Relaxed surfaces of IrRhCu2B2 (Cc)

Miller indices refer to the conventional cell with roughly a = 6.5 Å, b = 9.9 Å, c = 5.4 Å, beta = 126.9°. A slab's termination, or an adsorbate's site, needn't be the most stable one. Unless it was free, the lattice is the bulk crystal's, which may come from another functional.

A (11-1) slab (8 B, 8 Cu, 4 Ir and 4 Rh atoms), relaxed in r2SCAN with the first 12 atoms held:
24
Lattice="5.4044 0 0 1.9707 5.5778 0 0 0 22.6791" pbc="T T F"
Cu 3.091 4.417 6.115
Cu 5.53 4.392 6.185
Cu 4.14 2.204 6.455
B 2.44 0.53 6.737
Rh 1.454 2.376 6.962
B 1.728 4.311 7.694
Ir 3.806 0.336 8.285
Ir 1.104 0.146 8.385
B 5.22 1.856 8.371
Cu 3.458 3.099 8.679
Rh 6.044 3.435 9.365
B 4.488 4.926 9.682
Cu 2.337 1.471 10.462
Cu 5.005 1.295 10.58
Cu 2.746 4.464 10.846
B 6.411 3.004 11.361
Rh 5.343 4.843 11.552
B 3.764 1.102 12.438
Ir 2.425 2.723 12.814
Ir 5.113 2.54 12.948
B 3.79 4.227 13.027
Cu 2.027 5.471 13.211
Rh 2.603 0.232 13.944
B 1.145 1.58 13.995

A (11-1) slab (8 B, 8 Cu, 4 Ir and 4 Rh atoms), relaxed in r2SCAN with the first 12 atoms held:
24
Lattice="5.4044 0 0 1.9707 5.5778 0 0 0 22.6791" pbc="T T F"
Rh 2.573 0.23 6.238
B 1.108 1.577 6.18
Cu 1.989 5.471 6.954
Ir 5.081 2.538 7.233
B 3.758 4.229 7.158
Ir 2.392 2.723 7.354
B 3.73 1.102 7.746
Rh 5.312 4.839 8.634
B 6.39 2.983 8.827
Cu 2.727 4.468 9.302
Cu 5.008 1.313 9.599
Cu 2.306 1.472 9.682
B 4.457 4.934 10.485
Rh 6.036 3.442 10.841
Cu 3.414 3.089 11.403
Ir 1.01 0.133 11.756
B 5.204 1.855 11.831
Ir 3.717 0.357 11.889
B 1.673 4.312 12.506
Rh 1.44 2.344 13.211
B 2.37 0.477 13.44
Cu 4.117 2.229 13.691
Cu 5.494 4.366 13.978
Cu 3.046 4.419 14.056

A (11-1) slab with H2O added as an adsorbate (16 B, 16 Cu, 2 H, 8 Ir, 1 O and 8 Rh atoms), relaxed in r2SCAN with the first 24 atoms held:
51
Lattice="-3.4337 5.5778 0 -7.3751 -5.5778 0 0 0 22.6791" pbc="T T F"
Cu -9.689 -1.16 6.115
Cu -4.284 -1.16 6.115
Cu -7.25 -1.186 6.185
Cu -1.845 -1.186 6.185
Cu -8.64 -3.374 6.455
Cu -6.669 2.204 6.455
B -8.369 0.53 6.737
B -2.964 0.53 6.737
Rh -5.921 -3.202 6.962
Rh -3.95 2.376 6.962
B -5.648 -1.267 7.694
B -3.677 4.311 7.694
Ir -7.002 0.336 8.285
Ir -1.598 0.336 8.285
B -7.56 -3.721 8.371
Ir -9.705 0.146 8.385
Ir -4.3 0.146 8.385
B -5.589 1.856 8.371
Cu -3.917 -2.479 8.679
Cu -1.946 3.099 8.679
Rh -6.736 -2.143 9.365
Rh -4.765 3.435 9.365
B -8.291 -0.652 9.682
B -2.887 -0.652 9.682
Cu -8.474 1.473 10.444
Cu -3.067 1.47 10.467
Cu -7.771 -4.294 10.565
Cu -5.801 1.296 10.586
Cu -10.029 -1.126 10.84
Cu -4.621 -1.13 10.852
B -6.348 -2.551 11.361
B -4.394 2.997 11.365
Rh -2.029 -0.743 11.547
Rh -7.444 -0.725 11.567
B -1.654 1.105 12.421
B -7.03 1.075 12.489
Ir -4.938 -2.895 12.808
Ir -2.973 2.728 12.831
Ir -7.66 -3.056 12.934
B -3.579 -1.373 13.025
B -8.965 -1.344 12.99
Ir -5.685 2.532 12.954
Cu -5.321 -0.114 13.195
Cu -3.381 5.467 13.159
Rh -2.799 0.232 13.932
B -6.232 -3.988 14.01
Rh -8.241 0.22 14.014
B -4.249 1.584 14.019
H -8.028 -1.879 15.604
O -8.381 -1.035 15.927
H -9.322 -1.211 16.051

A (11-1) slab with H2O added as an adsorbate (16 B, 16 Cu, 2 H, 8 Ir, 1 O and 8 Rh atoms), relaxed in r2SCAN with the first 24 atoms held:
51
Lattice="-3.4337 5.5778 0 -7.3751 -5.5778 0 0 0 22.6791" pbc="T T F"
B -6.267 -4.001 6.18
Rh -8.236 0.23 6.238
Rh -2.832 0.23 6.238
B -4.296 1.577 6.18
Cu -5.386 -0.107 6.954
Cu -3.416 5.471 6.954
Ir -7.698 -3.04 7.233
B -9.021 -1.349 7.158
B -3.617 -1.349 7.158
Ir -5.728 2.538 7.233
Ir -4.983 -2.855 7.354
Ir -3.013 2.723 7.354
B -7.079 1.102 7.746
B -1.675 1.102 7.746
Rh -7.467 -0.739 8.634
Rh -2.063 -0.739 8.634
B -6.389 -2.595 8.827
B -4.418 2.983 8.827
Cu -10.053 -1.11 9.302
Cu -4.649 -1.11 9.302
Cu -7.771 -4.265 9.599
Cu -5.801 1.313 9.599
Cu -8.503 1.472 9.682
Cu -3.098 1.472 9.682
B -8.328 -0.644 10.485
B -2.908 -0.638 10.489
Rh -6.757 -2.134 10.832
Rh -4.77 3.444 10.841
Cu -3.961 -2.481 11.404
Cu -2.003 3.092 11.387
B -7.571 -3.73 11.823
Ir -9.783 0.128 11.789
Ir -4.384 0.138 11.756
B -5.599 1.863 11.837
Ir -7.077 0.366 11.87
Ir -1.672 0.354 11.896
B -5.712 -1.251 12.489
B -3.708 4.296 12.516
Rh -5.969 -3.195 13.211
Rh -3.977 2.345 13.214
B -3.031 0.486 13.439
B -8.419 0.571 13.416
Cu -8.705 -3.285 13.658
Cu -6.736 2.21 13.702
Cu -7.36 -1.179 13.934
Cu -1.923 -1.239 13.945
Cu -4.344 -1.153 14.051
Cu -9.857 -1.075 14.187
H -6.618 -4.65 15.749
O -10.304 0.02 15.979
H -0.426 0.054 16.233

A (11-1) slab with H2O added as an adsorbate (16 B, 16 Cu, 2 H, 8 Ir, 1 O and 8 Rh atoms), relaxed in r2SCAN with the first 24 atoms held:
51
Lattice="-3.4337 5.5778 0 -7.3751 -5.5778 0 0 0 22.6791" pbc="T T F"
B -6.267 -4.001 6.18
Rh -8.236 0.23 6.238
Rh -2.832 0.23 6.238
B -4.296 1.577 6.18
Cu -5.386 -0.107 6.954
Cu -3.416 5.471 6.954
Ir -7.698 -3.04 7.233
B -9.021 -1.349 7.158
B -3.617 -1.349 7.158
Ir -5.728 2.538 7.233
Ir -4.983 -2.855 7.354
Ir -3.013 2.723 7.354
B -7.079 1.102 7.746
B -1.675 1.102 7.746
Rh -7.467 -0.739 8.634
Rh -2.063 -0.739 8.634
B -6.389 -2.595 8.827
B -4.418 2.983 8.827
Cu -10.053 -1.11 9.302
Cu -4.649 -1.11 9.302
Cu -7.771 -4.265 9.599
Cu -5.801 1.313 9.599
Cu -8.503 1.472 9.682
Cu -3.098 1.472 9.682
B -8.312 -0.636 10.488
B -2.925 -0.646 10.486
Rh -6.739 -2.134 10.84
Rh -4.789 3.442 10.833
Cu -3.973 -2.491 11.399
Cu -1.989 3.103 11.395
B -7.577 -3.712 11.829
Ir -9.79 0.146 11.752
Ir -4.383 0.124 11.785
B -5.598 1.847 11.834
Ir -7.077 0.351 11.899
Ir -1.676 0.365 11.873
B -5.69 -1.276 12.524
B -3.735 4.324 12.478
Rh -5.969 -3.222 13.221
Rh -3.968 2.368 13.2
B -8.443 0.506 13.43
B -3.013 0.533 13.428
Cu -8.687 -3.347 13.691
Cu -6.738 2.272 13.676
Cu -1.939 -1.211 13.929
Cu -7.31 -1.197 13.989
Cu -9.748 -1.147 14.042
Cu -4.412 -1.098 14.165
H -4.714 0.971 15.597
O -5.077 0.11 15.868
H -4.624 -0.117 16.687

A (11-1) slab with NH3 added as an adsorbate (16 B, 16 Cu, 3 H, 8 Ir, 1 N and 8 Rh atoms), relaxed in r2SCAN with the first 24 atoms held:
52
Lattice="-3.4337 5.5778 0 -7.3751 -5.5778 0 0 0 22.6791" pbc="T T F"
Cu -9.689 -1.16 6.115
Cu -4.284 -1.16 6.115
Cu -7.25 -1.186 6.185
Cu -1.845 -1.186 6.185
Cu -8.64 -3.374 6.455
Cu -6.669 2.204 6.455
B -8.369 0.53 6.737
B -2.964 0.53 6.737
Rh -5.921 -3.202 6.962
Rh -3.95 2.376 6.962
B -5.648 -1.267 7.694
B -3.677 4.311 7.694
Ir -7.002 0.336 8.285
Ir -1.598 0.336 8.285
B -7.56 -3.721 8.371
Ir -9.705 0.146 8.385
Ir -4.3 0.146 8.385
B -5.589 1.856 8.371
Cu -3.917 -2.479 8.679
Cu -1.946 3.099 8.679
Rh -6.736 -2.143 9.365
Rh -4.765 3.435 9.365
B -8.291 -0.652 9.682
B -2.887 -0.652 9.682
Cu -8.476 1.474 10.443
Cu -3.072 1.469 10.467
Cu -7.775 -4.294 10.561
Cu -5.8 1.3 10.587
Cu -10.029 -1.127 10.843
Cu -4.623 -1.124 10.852
B -6.351 -2.547 11.36
B -4.395 2.998 11.367
Rh -2.029 -0.744 11.546
Rh -7.446 -0.719 11.572
B -1.657 1.102 12.42
B -7.028 1.082 12.484
Ir -4.939 -2.894 12.805
Ir -2.975 2.724 12.832
Ir -7.661 -3.06 12.927
B -8.961 -1.353 13.001
B -3.581 -1.369 13.025
Ir -5.685 2.536 12.959
Cu -5.318 -0.105 13.193
Cu -3.385 5.462 13.156
Rh -2.803 0.235 13.931
B -6.23 -3.982 14.014
Rh -8.26 0.222 14.025
B -4.248 1.593 14.035
H -9.253 -1.542 15.806
H -7.627 -1.556 15.936
N -8.435 -0.944 15.876
H -8.499 -0.395 16.724

A (11-1) slab with NH3 added as an adsorbate (16 B, 16 Cu, 3 H, 8 Ir, 1 N and 8 Rh atoms), relaxed in r2SCAN with the first 24 atoms held:
52
Lattice="-3.4337 5.5778 0 -7.3751 -5.5778 0 0 0 22.6791" pbc="T T F"
B -6.267 -4.001 6.18
Rh -8.236 0.23 6.238
Rh -2.832 0.23 6.238
B -4.296 1.577 6.18
Cu -5.386 -0.107 6.954
Cu -3.416 5.471 6.954
Ir -7.698 -3.04 7.233
B -9.021 -1.349 7.158
B -3.617 -1.349 7.158
Ir -5.728 2.538 7.233
Ir -4.983 -2.855 7.354
Ir -3.013 2.723 7.354
B -7.079 1.102 7.746
B -1.675 1.102 7.746
Rh -7.467 -0.739 8.634
Rh -2.063 -0.739 8.634
B -6.389 -2.595 8.827
B -4.418 2.983 8.827
Cu -10.053 -1.11 9.302
Cu -4.649 -1.11 9.302
Cu -7.771 -4.265 9.599
Cu -5.801 1.313 9.599
Cu -8.503 1.472 9.682
Cu -3.098 1.472 9.682
B -8.306 -0.633 10.488
B -2.924 -0.636 10.486
Rh -6.74 -2.135 10.838
Rh -4.792 3.447 10.828
Cu -3.972 -2.485 11.392
Cu -1.993 3.101 11.403
B -7.562 -3.713 11.833
Ir -9.776 0.14 11.759
Ir -4.362 0.127 11.816
B -5.594 1.844 11.818
Ir -7.064 0.348 11.898
Ir -1.658 0.372 11.864
B -5.674 -1.291 12.511
B -3.74 4.333 12.484
Rh -5.961 -3.23 13.219
Rh -4.021 2.413 13.22
B -8.426 0.504 13.44
B -2.995 0.638 13.405
Cu -8.712 -3.358 13.704
Cu -6.745 2.278 13.658
Cu -2.007 -1.162 13.901
Cu -7.323 -1.225 13.958
Cu -9.74 -1.142 14.05
Cu -4.522 -1.039 14.214
N -4.66 -0.347 16.135
H -4.626 0.667 16.081
H -5.513 -0.619 16.61
H -3.873 -0.65 16.697
